Relaxed structures from a DFT study of the aqueous equilibrium [AsO3(OH)]²⁻ ⇌ [AsO4]³⁻ + H⁺

They can include metastable forms and fragments. Learned potentials proposed many of the starting structures.

A dissolved species (1 As and 4 O atoms, charge -3, singlet), relaxed in B3LYP-D4 in a continuum of water:
5
pbc="F F F"
As 0 0 0
O 0.149 -1.488 0.841
O 1.553 0.538 -0.488
O -0.713 1.17 1.03
O -0.989 -0.221 -1.384

A dissolved species with 12 outer waters (1 As, 24 H and 16 O atoms, charge -3, singlet), relaxed in B3LYP-D4 in a continuum of water:
41
pbc="F F F"
As -0.368 -0.136 -0.088
O -0.049 -1.269 1.162
O 1.099 0.321 -0.828
O -1.088 1.259 0.608
O -1.437 -0.847 -1.204
O 0.843 0.74 -3.445
H 0.953 0.655 -2.453
H 0.504 -0.145 -3.682
O 1.313 -0.137 3.162
H 0.786 -0.574 2.432
H 1.159 0.82 2.993
O 2.363 -1.914 -1.66
H 2.33 -2.443 -0.832
H 1.946 -1.054 -1.371
O -1.074 3.477 -0.835
H -1.091 2.625 -0.301
H -1.889 3.94 -0.592
O -0.059 -2.05 -3.185
H -0.607 -1.628 -2.465
H 0.811 -2.168 -2.747
O 0.507 2.435 2.388
H -0.084 2.008 1.698
H 1.176 2.912 1.877
O -2.087 -2.028 2.664
H -1.308 -1.758 2.087
H -1.713 -2.14 3.55
O -3.119 0.59 2.27
H -2.864 -0.329 2.5
H -2.394 0.87 1.649
O -3.127 0.666 -2.635
H -2.511 0.117 -2.076
H -2.539 1.364 -2.996
O -1.213 2.587 -3.457
H -0.47 1.937 -3.508
H -1.15 2.956 -2.544
O 3.67 -1.291 2.473
H 4.045 -1.682 3.276
H 2.862 -0.799 2.779
O 1.996 -2.987 0.913
H 1.203 -2.384 0.976
H 2.673 -2.516 1.445

A dissolved species with 12 outer waters (1 As, 24 H and 16 O atoms, charge -3, singlet), relaxed in B3LYP-D4 in a continuum of water:
41
pbc="F F F"
As 0.038 -0.467 -0.148
O -0.204 -1.527 1.174
O 1.646 -0.58 -0.692
O -0.322 1.137 0.336
O -1.023 -0.901 -1.424
O 1.913 1.255 -2.687
H 1.873 0.589 -1.95
H 0.979 1.298 -2.984
O 0.46 -0.501 3.545
H 0.249 -0.915 2.656
H 0.195 -1.165 4.199
O -0.799 -3.38 -2.315
H -0.892 -2.431 -1.994
H -1.699 -3.658 -2.541
O -2.201 2.419 -1.084
H -1.474 1.986 -0.556
H -2.854 1.693 -1.166
O 1.538 2.569 1.562
H 0.835 2.023 1.097
H 1.248 2.606 2.486
O -0.067 -4.102 0.336
H -0.101 -3.171 0.683
H -0.322 -3.991 -0.605
O -1.554 1.355 2.738
H -0.919 0.808 3.246
H -1.17 1.303 1.822
O -3.557 -0.091 -1.273
H -2.616 -0.434 -1.308
H -3.903 -0.225 -2.167
O -2.745 -1.223 2.087
H -2.62 -0.304 2.393
H -1.848 -1.425 1.71
O 3.392 0.573 0.953
H 2.75 0.091 0.351
H 2.848 1.326 1.279
O -0.87 1.072 -3.282
H -0.904 0.279 -2.68
H -1.312 1.749 -2.73
O 5.289 1.567 -0.736
H 4.61 1.212 -0.104
H 6.112 1.582 -0.227

A dissolved species with 12 outer waters (1 As, 24 H and 16 O atoms, charge -3, singlet), relaxed in B3LYP-D4 in a continuum of water:
41
pbc="F F F"
As -0.521 0.588 -0.217
O -0.388 -0.997 0.428
O 1.037 1.096 -0.723
O -1.121 1.657 0.959
O -1.572 0.55 -1.567
O -0.158 0.268 -3.912
H -0.709 0.377 -3.094
H 0.632 -0.202 -3.57
O 3.058 0.955 0.964
H 3.836 0.804 0.408
H 2.289 1.038 0.32
O -1.814 3.121 -2.427
H -1.832 2.186 -2.091
H -0.864 3.238 -2.625
O -3.225 0.644 2.317
H -2.832 -0.227 2.541
H -2.496 1.066 1.786
O 1.032 2.712 -2.873
H 0.718 2.036 -3.505
H 1.058 2.187 -2.025
O -1.718 -1.726 2.636
H -1.05 -1.51 3.318
H -1.262 -1.464 1.787
O 1.848 -1.395 1.856
H 2.401 -0.616 1.617
H 1.027 -1.262 1.302
O 0.2 -2.816 -1.363
H -0.022 -2.148 -0.639
H 0.481 -3.619 -0.901
O 1.97 -0.86 -2.382
H 1.474 -1.647 -2.07
H 1.686 -0.143 -1.753
O 0.267 1.872 3.261
H -0.223 1.761 2.401
H 0.349 0.968 3.624
O 0.535 -0.84 4.136
H 1.122 -1.088 3.368
H 0.991 -1.149 4.933
O -2.424 -1.937 -2.229
H -1.623 -2.458 -2.032
H -2.154 -1.016 -1.967
